Relaxed structures from a DFT study of As on Si's site at the C core of the basal 90° Shockley partial in SiC (P63mc)

They can include metastable forms and reference structures, such as a clean host or a free molecule. Learned potentials proposed many of the starting structures, and made any amorphous part.

The defect in the dipole's cell (AsC448Si447, charge +1), relaxed in r2SCAN:
896
Lattice="19.5527 -20.1928 -1.5565 17.7566 20.1928 1.5522 0 0 12.3107" pbc="T T T"
Si 8.98 -2.394 -0.186
C 8.892 -5.507 -0.064
C 17.579 -17.965 -0.014
Si 19.366 -17.339 -0.009
C 19.455 -15.448 -0.011
Si 15.938 -14.794 -0.011
Si 21.24 -14.819 -0.011
C 15.97 -12.905 -0.011
C 21.283 -12.92 -0.014
Si 14.205 -12.275 -0.012
Si 19.511 -12.285 -0.012
Si 24.853 -12.305 -0.02
C 14.205 -10.402 -0.013
C 19.521 -10.395 -0.012
C 24.865 -10.397 -0.015
Si 12.43 -9.792 -0.014
Si 17.742 -9.764 -0.011
Si 23.083 -9.753 -0.012
Si 28.433 -9.758 -0.016
C 12.412 -7.917 -0.019
C 17.721 -7.872 -0.01
C 23.076 -7.844 -0.01
C 28.442 -7.831 -0.009
Si 8.885 -7.359 -0.035
Si 14.172 -7.284 -0.012
Si 19.49 -7.24 -0.01
Si 24.858 -7.196 -0.009
Si 30.234 -7.205 -0.017
C 14.131 -5.406 -0.009
C 19.436 -5.35 -0.008
C 24.829 -5.285 -0.003
C 30.261 -5.288 -0.021
Si 10.648 -4.892 -0.02
Si 5.408 -4.823 -0.021
Si 15.876 -4.749 -0.007
Si 21.202 -4.705 -0.009
Si 32.08 -4.689 -0.011
Si 26.618 -4.617 0.031
C 10.655 -3.058 -0.01
C 5.491 -2.921 -0.017
C 15.775 -2.857 0
C 21.086 -2.81 -0.011
C 32.164 -2.783 -0.016
Si 3.779 -2.268 0.01
Si 13.992 -2.255 0.003
Si 19.266 -2.197 -0.006
Si 24.641 -2.115 0.012
Si 30.374 -2.107 -0.029
C 13.785 -0.367 0.027
C 19.055 -0.312 -0.003
C 36.012 -0.304 -0.006
C 26.564 -2.683 0.092
C 4.013 -0.354 0.069
Si 11.996 0.228 0.07
As 5.932 0.251 0.129
Si 27.169 0.537 0.371
Si 9.42 0.204 1.2
C 8.077 -3.036 1.363
Si 25.078 0.535 1.404
C 8.967 2.093 1.413
C 20.231 -17.98 1.533
Si 22.033 -17.356 1.54
C 22.119 -15.464 1.529
C 16.806 -15.432 1.527
Si 18.582 -14.806 1.527
Si 23.916 -14.843 1.525
C 13.326 -12.883 1.528
C 18.623 -12.912 1.526
C 23.953 -12.936 1.521
Si 16.856 -12.28 1.526
Si 22.177 -12.291 1.525
C 11.55 -10.411 1.526
C 16.86 -10.398 1.527
C 22.191 -10.393 1.526
C 27.539 -10.408 1.522
Si 9.774 -9.81 1.524
Si 15.085 -9.777 1.527
Si 20.408 -9.76 1.528
Si 25.76 -9.751 1.525
C 9.766 -7.944 1.512
C 15.064 -7.893 1.526
C 20.391 -7.861 1.529
C 25.762 -7.831 1.529
Si 11.531 -7.328 1.526
Si 16.825 -7.256 1.529
Si 22.167 -7.224 1.529
Si 27.549 -7.186 1.534
C 6.257 -5.456 1.517
C 11.51 -5.465 1.529
C 16.773 -5.371 1.531
C 22.119 -5.33 1.531
C 27.557 -5.267 1.547
Si 8.035 -4.888 1.458
Si 13.245 -4.789 1.529
Si 18.528 -4.725 1.531
Si 23.892 -4.675 1.533
Si 29.384 -4.655 1.533
C 2.887 -2.874 1.544
C 13.169 -2.897 1.541
C 18.413 -2.832 1.534
C 23.775 -2.781 1.536
C 29.455 -2.758 1.533
Si 6.375 -2.401 1.537
Si 11.401 -2.315 1.525
Si 16.612 -2.217 1.541
Si 21.938 -2.174 1.533
Si 33.116 -2.173 1.527
C 21.692 -0.292 1.53
C 33.361 -0.281 1.5
Si 19.893 0.328 1.54
Si 35.159 0.337 1.524
Si 29.925 0.395 1.524
C 14.382 2.178 1.55
C 19.724 2.221 1.542
Si 10.76 2.76 1.516
Si 16.156 2.822 1.545
Si 21.469 2.865 1.54
Si 31.857 2.894 1.544
C 5.248 4.704 1.535
C 10.688 4.66 1.53
C 16.067 4.713 1.542
C 21.395 4.75 1.545
C 31.921 4.78 1.543
Si 7.058 5.315 1.51
Si 12.472 5.318 1.539
Si 17.839 5.355 1.542
Si 28.425 5.457 1.548
C 7.077 7.231 1.526
C 12.443 7.227 1.54
C 17.797 7.251 1.543
C 23.118 7.283 1.547
C 28.426 7.322 1.543
Si 10.656 7.857 1.538
Si 16.013 7.87 1.543
Si 21.341 7.886 1.544
Si 26.651 7.914 1.548
C 10.658 9.773 1.541
C 16.006 9.765 1.544
C 21.328 9.765 1.543
C 26.644 9.776 1.538
Si 14.229 10.402 1.544
Si 19.557 10.394 1.543
Si 24.868 10.38 1.54
C 24.866 12.25 1.535
C 14.251 12.309 1.547
C 19.571 12.287 1.544
Si 16.039 12.928 1.547
Si 21.346 12.894 1.542
C 16.096 14.824 1.549
C 21.389 14.781 1.543
Si 17.889 15.447 1.549
Si 27.661 -2.092 1.607
C 11.156 -0.422 1.593
C 1.343 -0.318 1.55
C 16.392 -0.331 1.558
Si 3.132 0.312 1.589
Si 14.573 0.285 1.583
C 3.352 2.196 1.55
C 30.083 2.288 1.558
C 24.91 2.387 1.551
Si 5.165 2.819 1.565
Si 26.662 2.991 1.602
C 26.665 4.847 1.574
Si 23.146 5.403 1.551
C 18.005 17.346 1.555
Si 16.253 17.993 1.552
C 28.156 -0.239 1.737
C 6.757 -0.566 1.833
C 8.274 -0.528 2.468
Si 8.816 -2.368 2.906
Si 8.884 -7.345 3.046
C 8.88 -5.482 3.021
Si 10.622 -4.836 3.05
Si 24.682 -2.119 3.044
C 24.409 -0.237 3.001
C 30.82 -0.249 3.015
Si 22.553 0.36 3.049
Si 7.945 2.725 2.974
C 7.954 4.643 3.025
C 17.574 -17.964 3.065
Si 19.362 -17.339 3.069
C 19.452 -15.447 3.066
Si 15.948 -14.781 3.067
Si 21.238 -14.818 3.066
C 15.977 -12.897 3.067
C 21.282 -12.919 3.064
Si 14.208 -12.277 3.068
Si 19.509 -12.285 3.066
Si 24.855 -12.307 3.058
C 14.207 -10.404 3.067
C 19.52 -10.395 3.067
C 24.867 -10.398 3.063
Si 12.433 -9.796 3.064
Si 17.741 -9.766 3.067
Si 23.084 -9.754 3.065
Si 28.433 -9.758 3.064
C 12.419 -7.927 3.059
C 17.72 -7.874 3.068
C 23.076 -7.844 3.068
C 28.442 -7.83 3.074
Si 14.175 -7.285 3.063
Si 19.489 -7.241 3.068
Si 24.859 -7.197 3.068
Si 30.234 -7.205 3.075
C 14.134 -5.407 3.064
C 19.435 -5.352 3.071
C 24.832 -5.288 3.069
C 30.263 -5.288 3.084
Si 5.407 -4.829 3.07
Si 15.876 -4.747 3.07
Si 21.199 -4.707 3.07
Si 32.087 -4.697 3.074
Si 26.622 -4.619 3.076
C 5.493 -2.946 3.08
C 10.578 -2.938 3.056
C 15.771 -2.853 3.078
C 21.08 -2.815 3.07
C 32.183 -2.802 3.079
C 26.572 -2.688 3.079
Si 3.782 -2.255 3.084
Si 13.982 -2.249 3.086
Si 19.264 -2.199 3.074
Si 30.412 -2.111 3.07
C 3.97 -0.351 3.112
C 13.699 -0.366 3.14
C 19.045 -0.315 3.072
C 36.001 -0.302 3.075
Si 0.497 0.322 3.096
Si 17.248 0.311 3.086
Si 32.562 0.361 3.052
C 6.066 2.129 3.064
C 11.662 2.119 3.086
C 17.07 2.204 3.082
C 22.354 2.247 3.081
C 32.71 2.255 3.076
C 27.526 2.377 3.148
Si 13.457 2.784 3.089
Si 18.826 2.843 3.079
Si 24.07 2.929 3.101
Si 34.483 2.872 3.076
Si 29.276 2.999 3.093
C 13.377 4.681 3.08
C 18.74 4.73 3.081
C 24.03 4.801 3.101
C 29.3 4.851 3.083
Si 9.761 5.283 3.065
Si 15.159 5.336 3.082
Si 20.5 5.373 3.082
Si 25.782 5.444 3.107
Si 31.069 5.436 3.082
C 9.758 7.209 3.075
C 15.122 7.239 3.082
C 20.462 7.262 3.083
C 25.769 7.311 3.091
Si 7.979 7.867 3.07
Si 13.334 7.862 3.081
Si 18.683 7.877 3.082
Si 23.994 7.902 3.086
Si 29.31 7.917 3.082
C 13.331 9.767 3.083
C 18.671 9.765 3.082
C 23.983 9.77 3.08
Si 11.553 10.421 3.081
Si 16.898 10.398 3.083
Si 22.211 10.388 3.081
C 11.568 12.344 3.085
C 16.918 12.297 3.084
C 22.217 12.27 3.08
Si 18.698 12.915 3.084
Si 23.991 12.863 3.074
Si 13.366 12.951 3.084
C 18.752 14.807 3.087
C 13.412 14.852 3.085
Si 20.536 15.42 3.087
Si 15.22 15.466 3.087
C 15.329 17.366 3.089
Si 18.906 17.975 3.096
Si 5.751 0.249 3.183
Si 11.825 0.22 3.189
Si 27.875 0.564 3.443
Si 8.344 0.219 4.299
C 8.058 -3.007 4.495
Si 29.969 0.54 4.472
C 8.795 2.082 4.502
C 20.229 -17.978 4.606
Si 22.032 -17.355 4.609
C 22.118 -15.463 4.603
C 16.804 -15.434 4.606
Si 18.581 -14.808 4.606
Si 23.916 -14.844 4.596
C 13.323 -12.89 4.607
C 18.623 -12.912 4.605
C 23.953 -12.936 4.596
Si 16.856 -12.28 4.606
Si 22.177 -12.291 4.602
C 11.55 -10.411 4.603
C 16.86 -10.397 4.606
C 22.191 -10.393 4.604
C 27.539 -10.409 4.599
Si 9.774 -9.811 4.599
Si 15.085 -9.775 4.605
Si 20.409 -9.759 4.605
Si 25.76 -9.751 4.603
C 9.767 -7.946 4.585
C 15.063 -7.891 4.604
C 20.393 -7.859 4.607
C 25.761 -7.829 4.607
Si 11.53 -7.325 4.589
Si 16.824 -7.256 4.606
Si 22.17 -7.221 4.607
Si 27.544 -7.177 4.613
C 6.258 -5.465 4.599
C 11.509 -5.459 4.582
C 16.772 -5.371 4.609
C 22.125 -5.324 4.608
C 27.534 -5.243 4.625
Si 8.022 -4.873 4.557
Si 13.251 -4.8 4.604
Si 18.527 -4.726 4.61
Si 23.903 -4.667 4.607
Si 29.338 -4.604 4.609
C 2.89 -2.866 4.622
C 13.183 -2.919 4.613
C 18.411 -2.833 4.613
C 23.809 -2.765 4.599
C 29.337 -2.63 4.605
Si 11.419 -2.366 4.627
Si 6.378 -2.305 4.615
Si 16.613 -2.217 4.617
Si 21.95 -2.172 4.603
Si 33.126 -2.174 4.609
C 1.358 -0.318 4.641
C 16.405 -0.331 4.624
C 21.693 -0.293 4.58
C 33.361 -0.282 4.607
Si 14.598 0.287 4.641
Si 19.892 0.328 4.602
Si 35.156 0.338 4.617
Si 25.118 0.387 4.6
C 3.366 2.189 4.634
C 14.398 2.18 4.623
C 19.719 2.22 4.616
C 24.957 2.285 4.633
C 30.141 2.391 4.621
Si 10.688 2.688 4.599
Si 5.197 2.788 4.631
Si 16.163 2.825 4.621
Si 21.462 2.865 4.617
Si 31.89 2.937 4.617
C 10.655 4.62 4.61
C 5.255 4.688 4.614
C 16.072 4.714 4.619
C 21.393 4.751 4.621
C 26.662 4.833 4.649
C 31.941 4.809 4.619
Si 7.064 5.299 4.588
Si 12.454 5.298 4.616
Si 17.841 5.356 4.62
Si 23.14 5.416 4.627
Si 28.425 5.447 4.631
C 7.08 7.223 4.604
C 12.435 7.216 4.618
C 17.799 7.252 4.621
C 23.114 7.291 4.624
C 28.426 7.315 4.623
Si 10.653 7.857 4.614
Si 16.014 7.87 4.62
Si 21.339 7.889 4.622
Si 26.651 7.912 4.627
C 10.657 9.773 4.618
C 16.007 9.765 4.621
C 21.327 9.767 4.62
C 26.644 9.774 4.616
Si 14.23 10.405 4.621
Si 19.556 10.394 4.621
Si 24.869 10.382 4.617
C 14.251 12.312 4.623
C 19.57 12.286 4.622
C 24.867 12.254 4.612
Si 16.039 12.929 4.624
Si 21.345 12.893 4.621
C 16.095 14.825 4.626
C 21.387 14.777 4.623
Si 17.889 15.449 4.627
C 18.004 17.349 4.633
Si 16.25 17.994 4.63
Si 27.379 -2.063 4.674
C 6.597 -0.404 4.697
Si 3.171 0.299 4.672
Si 26.668 2.972 4.676
C 11.025 -0.536 4.837
C 26.893 -0.232 4.799
C 9.484 -0.556 5.513
Si 8.978 -2.389 5.97
C 17.579 -17.965 6.141
Si 19.366 -17.34 6.145
C 19.454 -15.448 6.145
Si 15.938 -14.794 6.144
Si 21.24 -14.819 6.142
C 15.97 -12.905 6.144
C 21.283 -12.92 6.142
Si 14.205 -12.275 6.144
Si 19.511 -12.285 6.143
Si 24.853 -12.305 6.134
C 14.205 -10.402 6.143
C 19.521 -10.395 6.144
C 24.865 -10.397 6.141
Si 12.43 -9.792 6.141
Si 17.742 -9.764 6.144
Si 23.083 -9.753 6.143
Si 28.433 -9.758 6.139
C 12.412 -7.917 6.136
C 17.721 -7.872 6.145
C 23.076 -7.844 6.146
C 28.442 -7.831 6.146
Si 8.884 -7.357 6.12
Si 14.172 -7.284 6.143
Si 19.49 -7.24 6.146
Si 24.858 -7.196 6.147
Si 30.234 -7.205 6.138
C 8.89 -5.505 6.092
C 14.131 -5.406 6.146
C 19.436 -5.35 6.147
C 30.261 -5.288 6.135
Si 10.647 -4.89 6.136
Si 5.408 -4.817 6.135
Si 15.876 -4.749 6.149
Si 21.202 -4.705 6.146
Si 32.08 -4.689 6.144
C 10.654 -3.057 6.146
C 5.49 -2.927 6.139
C 21.086 -2.81 6.144
C 32.164 -2.783 6.139
Si 19.266 -2.197 6.15
Si 30.374 -2.107 6.127
C 24.233 -0.261 6.104
C 36.011 -0.304 6.15
C 30.643 -0.216 6.079
Si 22.489 0.351 6.129
Si 32.495 0.371 6.124
C 11.689 2.121 6.142
Si 7.954 2.727 6.091
C 7.958 4.646 6.125
Si 9.761 5.286 6.144
Si 7.979 7.866 6.146
C 24.829 -5.285 6.152
Si 26.618 -4.617 6.186
C 15.774 -2.857 6.156
C 26.564 -2.683 6.247
Si 13.991 -2.255 6.158
Si 3.788 -2.241 6.167
Si 24.641 -2.115 6.167
C 13.785 -0.366 6.182
C 4.054 -0.346 6.226
C 19.055 -0.312 6.152
Si 11.994 0.229 6.226
Si 0.494 0.323 6.167
Si 17.242 0.311 6.166
C 6.098 2.141 6.183
C 17.068 2.204 6.162
C 22.345 2.246 6.152
C 32.698 2.256 6.155
C 27.514 2.354 6.227
Si 13.468 2.796 6.153
Si 18.826 2.841 6.159
Si 24.065 2.934 6.155
Si 29.267 2.947 6.176
Si 34.479 2.869 6.158
C 13.382 4.688 6.155
C 18.74 4.729 6.159
C 24.027 4.803 6.159
C 29.293 4.82 6.169
Si 15.161 5.339 6.156
Si 20.501 5.372 6.161
Si 25.782 5.442 6.181
Si 31.063 5.425 6.16
C 9.759 7.211 6.152
C 15.123 7.24 6.158
C 20.462 7.262 6.161
C 25.769 7.309 6.167
Si 13.335 7.861 6.156
Si 18.683 7.877 6.16
Si 23.994 7.901 6.163
Si 29.31 7.919 6.16
C 13.333 9.765 6.158
C 18.671 9.765 6.16
C 23.983 9.769 6.157
Si 11.555 10.416 6.158
Si 16.898 10.398 6.16
Si 22.211 10.387 6.159
C 11.574 12.332 6.163
C 16.918 12.298 6.162
C 22.217 12.269 6.158
Si 13.368 12.948 6.164
Si 18.698 12.916 6.162
Si 23.992 12.86 6.154
C 13.417 14.848 6.167
C 18.753 14.808 6.164
Si 20.537 15.426 6.165
Si 15.223 15.465 6.166
C 15.335 17.364 6.169
Si 18.91 17.978 6.176
Si 5.929 0.245 6.281
Si 27.169 0.537 6.526
Si 9.41 0.205 7.357
C 8.072 -3.028 7.518
Si 8.031 -4.881 7.612
Si 25.078 0.535 7.559
C 8.967 2.095 7.568
C 20.23 -17.98 7.688
Si 22.032 -17.355 7.685
C 22.119 -15.464 7.683
C 16.806 -15.432 7.682
Si 18.582 -14.806 7.682
Si 23.916 -14.842 7.672
C 13.326 -12.883 7.683
C 18.623 -12.912 7.682
C 23.953 -12.936 7.676
Si 16.856 -12.28 7.682
Si 22.177 -12.291 7.68
C 11.55 -10.411 7.682
C 16.86 -10.398 7.682
C 22.191 -10.393 7.682
C 27.539 -10.408 7.678
Si 9.774 -9.81 7.679
Si 15.085 -9.777 7.682
Si 20.408 -9.76 7.683
Si 25.76 -9.751 7.68
C 9.766 -7.944 7.666
C 15.064 -7.893 7.681
C 20.391 -7.861 7.685
C 25.762 -7.831 7.685
Si 11.531 -7.327 7.681
Si 16.825 -7.256 7.684
Si 22.167 -7.224 7.685
Si 27.549 -7.186 7.69
C 6.257 -5.457 7.671
C 11.51 -5.465 7.684
C 16.773 -5.371 7.687
C 22.119 -5.33 7.686
C 27.557 -5.267 7.702
Si 13.244 -4.789 7.684
Si 18.528 -4.725 7.687
Si 23.892 -4.675 7.689
Si 29.384 -4.655 7.688
C 2.888 -2.872 7.697
C 13.169 -2.897 7.697
C 18.413 -2.832 7.689
C 23.775 -2.781 7.691
C 29.455 -2.758 7.688
Si 6.374 -2.363 7.68
Si 11.4 -2.313 7.681
Si 16.612 -2.217 7.696
Si 21.938 -2.174 7.688
Si 33.116 -2.173 7.682
C 11.155 -0.422 7.747
C 1.344 -0.317 7.706
C 16.392 -0.331 7.713
C 21.692 -0.292 7.686
C 33.361 -0.281 7.656
Si 3.145 0.305 7.717
Si 14.573 0.285 7.737
Si 19.894 0.328 7.695
Si 35.159 0.337 7.679
Si 29.925 0.395 7.679
C 3.351 2.195 7.704
C 14.383 2.178 7.705
C 19.724 2.221 7.697
C 30.083 2.288 7.714
C 24.91 2.387 7.707
Si 5.176 2.804 7.693
Si 10.756 2.76 7.67
Si 16.156 2.822 7.7
Si 21.469 2.865 7.695
Si 31.857 2.894 7.699
C 5.248 4.7 7.69
C 10.688 4.66 7.685
C 16.068 4.713 7.697
C 21.395 4.75 7.7
C 26.665 4.847 7.729
C 31.921 4.78 7.698
Si 7.056 5.313 7.662
Si 12.472 5.318 7.694
Si 17.839 5.355 7.698
Si 23.146 5.403 7.706
Si 28.425 5.457 7.703
C 7.077 7.231 7.681
C 12.443 7.227 7.696
C 17.797 7.251 7.698
C 23.118 7.283 7.703
C 28.426 7.322 7.698
Si 10.656 7.857 7.692
Si 16.013 7.87 7.698
Si 21.341 7.886 7.7
Si 26.651 7.914 7.703
C 10.658 9.773 7.697
C 16.006 9.765 7.699
C 21.328 9.765 7.698
C 26.644 9.776 7.694
Si 14.229 10.402 7.699
Si 19.557 10.394 7.699
Si 24.868 10.38 7.696
C 24.867 12.249 7.691
C 14.251 12.309 7.702
C 19.571 12.286 7.7
Si 16.039 12.929 7.702
Si 21.346 12.895 7.698
C 16.095 14.824 7.705
C 21.389 14.78 7.699
Si 17.889 15.448 7.705
C 18.004 17.346 7.711
Si 16.254 17.994 7.708
Si 27.661 -2.092 7.763
Si 26.662 2.991 7.757
C 6.745 -0.525 7.918
C 28.156 -0.239 7.893
C 8.279 -0.529 8.63
Si 8.814 -2.364 9.059
Si 7.945 2.727 9.121
C 17.574 -17.964 9.221
Si 19.362 -17.338 9.224
C 19.452 -15.447 9.222
Si 15.948 -14.781 9.222
Si 21.237 -14.818 9.22
C 15.977 -12.897 9.222
C 21.282 -12.919 9.219
Si 14.208 -12.277 9.223
Si 19.509 -12.285 9.221
Si 24.854 -12.307 9.213
C 14.207 -10.404 9.222
C 19.52 -10.395 9.222
C 24.867 -10.398 9.219
Si 12.433 -9.796 9.22
Si 17.741 -9.766 9.222
Si 23.084 -9.753 9.221
Si 28.433 -9.758 9.219
C 12.419 -7.927 9.214
C 17.72 -7.874 9.223
C 23.076 -7.844 9.223
C 28.442 -7.83 9.229
Si 8.884 -7.345 9.2
Si 14.175 -7.285 9.218
Si 19.489 -7.241 9.224
Si 24.859 -7.197 9.223
Si 30.234 -7.204 9.231
C 8.88 -5.482 9.174
C 14.134 -5.407 9.219
C 19.435 -5.352 9.226
C 24.832 -5.288 9.224
C 30.263 -5.289 9.239
Si 5.408 -4.827 9.218
Si 10.621 -4.835 9.204
Si 15.876 -4.747 9.226
Si 21.199 -4.707 9.225
Si 32.087 -4.697 9.23
Si 26.621 -4.619 9.231
C 5.494 -2.943 9.226
C 10.577 -2.938 9.211
C 15.771 -2.853 9.233
C 21.08 -2.815 9.226
C 32.183 -2.802 9.234
C 26.572 -2.688 9.234
Si 3.782 -2.253 9.233
Si 13.983 -2.249 9.24
Si 19.264 -2.199 9.229
Si 24.682 -2.119 9.2
Si 30.412 -2.111 9.225
C 19.045 -0.315 9.228
C 36.001 -0.302 9.231
C 24.409 -0.237 9.156
C 30.82 -0.249 9.17
Si 0.497 0.322 9.245
Si 17.248 0.311 9.241
Si 22.553 0.36 9.204
Si 32.562 0.361 9.207
C 6.065 2.135 9.22
C 11.664 2.12 9.24
C 17.07 2.204 9.237
C 22.354 2.247 9.236
C 32.71 2.255 9.232
Si 13.458 2.784 9.244
Si 18.826 2.843 9.234
Si 34.483 2.872 9.231
Si 29.276 2.999 9.248
C 7.954 4.644 9.18
C 13.377 4.682 9.235
C 18.74 4.73 9.236
C 29.3 4.851 9.238
Si 9.762 5.283 9.219
Si 15.159 5.336 9.237
Si 20.5 5.373 9.238
Si 31.069 5.436 9.237
C 9.758 7.209 9.23
C 15.122 7.239 9.237
C 20.462 7.262 9.238
C 25.769 7.311 9.246
Si 7.979 7.867 9.223
Si 13.334 7.862 9.236
Si 18.683 7.877 9.237
Si 23.994 7.902 9.241
Si 29.31 7.918 9.237
C 13.331 9.768 9.238
C 18.671 9.765 9.237
C 23.983 9.77 9.235
Si 11.553 10.421 9.236
Si 16.898 10.398 9.238
Si 22.211 10.388 9.236
C 11.568 12.344 9.24
C 16.918 12.297 9.24
C 22.217 12.27 9.236
Si 18.698 12.916 9.239
Si 23.991 12.864 9.229
Si 13.366 12.951 9.239
C 18.753 14.807 9.242
C 13.412 14.852 9.241
Si 20.536 15.424 9.239
Si 15.22 15.466 9.243
C 15.329 17.366 9.244
Si 18.908 17.977 9.249
C 13.7 -0.366 9.295
C 3.971 -0.349 9.262
Si 11.826 0.22 9.34
Si 5.754 0.253 9.278
C 27.526 2.377 9.304
Si 24.07 2.929 9.257
C 24.03 4.801 9.256
Si 25.782 5.444 9.262
Si 27.875 0.564 9.599
Si 8.371 0.221 10.436
Si 29.969 0.54 10.628
C 9.767 -7.946 10.739
Si 11.53 -7.326 10.744
C 11.509 -5.459 10.737
Si 8.025 -4.877 10.711
C 8.061 -3.012 10.651
C 21.693 -0.292 10.735
C 8.799 2.084 10.654
Si 7.065 5.302 10.74
C 20.23 -17.978 10.762
Si 22.029 -17.353 10.765
C 22.118 -15.463 10.758
C 16.804 -15.434 10.761
Si 18.581 -14.807 10.762
Si 23.914 -14.841 10.752
C 13.323 -12.89 10.762
C 18.623 -12.912 10.761
C 23.953 -12.936 10.752
Si 16.856 -12.28 10.762
Si 22.176 -12.291 10.757
C 11.55 -10.411 10.759
C 16.86 -10.397 10.762
C 22.191 -10.393 10.759
C 27.539 -10.409 10.755
Si 9.774 -9.811 10.754
Si 15.085 -9.775 10.76
Si 20.408 -9.759 10.76
Si 25.76 -9.751 10.758
C 15.063 -7.891 10.759
C 20.393 -7.859 10.762
C 25.761 -7.829 10.763
Si 16.824 -7.256 10.761
Si 22.17 -7.221 10.762
Si 27.544 -7.177 10.768
C 6.258 -5.462 10.753
C 16.772 -5.371 10.764
C 22.125 -5.324 10.764
C 27.534 -5.243 10.781
Si 13.251 -4.8 10.758
Si 18.527 -4.726 10.765
Si 23.903 -4.668 10.762
Si 29.338 -4.604 10.764
C 2.889 -2.867 10.774
C 13.183 -2.919 10.768
C 18.411 -2.833 10.768
C 23.809 -2.765 10.754
C 29.337 -2.63 10.761
Si 11.42 -2.367 10.781
Si 6.378 -2.332 10.756
Si 16.613 -2.217 10.772
Si 21.95 -2.172 10.758
Si 33.126 -2.174 10.764
Si 27.379 -2.063 10.829
C 6.61 -0.413 10.815
C 1.357 -0.318 10.797
C 16.405 -0.331 10.779
C 33.361 -0.282 10.762
Si 3.158 0.309 10.796
Si 14.598 0.287 10.795
Si 19.892 0.328 10.757
Si 35.156 0.338 10.772
Si 25.118 0.387 10.755
C 3.365 2.191 10.788
C 14.398 2.18 10.778
C 19.719 2.22 10.772
C 24.957 2.285 10.788
C 30.141 2.391 10.777
Si 10.696 2.69 10.752
Si 5.184 2.804 10.756
Si 16.163 2.825 10.776
Si 21.462 2.865 10.772
Si 31.89 2.937 10.773
Si 26.668 2.972 10.831
C 10.656 4.621 10.765
C 5.255 4.694 10.77
C 16.072 4.714 10.775
C 21.393 4.751 10.776
C 26.662 4.833 10.805
C 31.941 4.809 10.774
Si 12.456 5.299 10.771
Si 17.841 5.356 10.775
Si 23.14 5.416 10.783
Si 28.425 5.447 10.787
C 7.08 7.223 10.759
C 12.436 7.216 10.773
C 17.799 7.252 10.776
C 23.114 7.291 10.78
C 28.426 7.315 10.779
Si 10.654 7.858 10.769
Si 16.014 7.87 10.775
Si 21.339 7.889 10.777
Si 26.651 7.912 10.782
C 10.657 9.774 10.774
C 16.007 9.765 10.776
C 21.327 9.767 10.775
C 26.644 9.774 10.771
Si 14.23 10.405 10.776
Si 19.556 10.394 10.776
Si 24.869 10.382 10.773
C 14.251 12.312 10.778
C 19.57 12.286 10.777
C 24.868 12.254 10.768
Si 16.039 12.929 10.779
Si 21.345 12.893 10.775
C 16.095 14.825 10.781
C 21.388 14.777 10.776
Si 17.889 15.449 10.781
C 18.004 17.349 10.788
Si 16.25 17.994 10.785
C 11.027 -0.536 10.992
C 26.893 -0.232 10.954
C 9.483 -0.558 11.67
C 30.643 -0.216 12.235
Si 7.985 2.741 12.242
C 24.233 -0.261 12.259
Si 0.493 0.325 12.323
Si 17.242 0.311 12.321
Si 22.489 0.351 12.285
Si 32.495 0.371 12.28
C 11.69 2.121 12.297
C 6.097 2.191 12.335
C 17.068 2.204 12.318
C 22.345 2.246 12.307
C 32.698 2.257 12.31
Si 13.47 2.796 12.308
Si 18.826 2.841 12.314
Si 24.065 2.934 12.31
Si 29.267 2.947 12.331
Si 34.479 2.869 12.313
C 7.958 4.649 12.28
C 13.382 4.688 12.311
C 18.74 4.729 12.315
C 24.027 4.803 12.314
C 29.293 4.82 12.324
Si 9.766 5.289 12.299
Si 15.162 5.339 12.312
Si 20.501 5.372 12.316
Si 25.782 5.442 12.336
Si 31.063 5.425 12.315
C 9.759 7.212 12.307
C 15.123 7.24 12.313
C 20.462 7.262 12.316
C 25.769 7.31 12.323
Si 7.979 7.867 12.301
Si 13.335 7.861 12.311
Si 18.683 7.877 12.315
Si 23.993 7.901 12.318
Si 29.311 7.919 12.315
C 13.333 9.765 12.313
C 18.671 9.765 12.315
C 23.983 9.77 12.313
Si 11.555 10.416 12.314
Si 16.898 10.398 12.316
Si 22.211 10.387 12.314
C 11.574 12.332 12.318
C 16.918 12.298 12.317
C 22.217 12.269 12.313
Si 13.368 12.948 12.319
Si 18.698 12.915 12.317
Si 23.991 12.86 12.308
C 13.417 14.848 12.323
C 18.752 14.808 12.319
Si 20.536 15.422 12.317
Si 15.223 15.465 12.321
C 15.335 17.364 12.325
Si 18.908 17.976 12.329
C 27.514 2.354 12.383
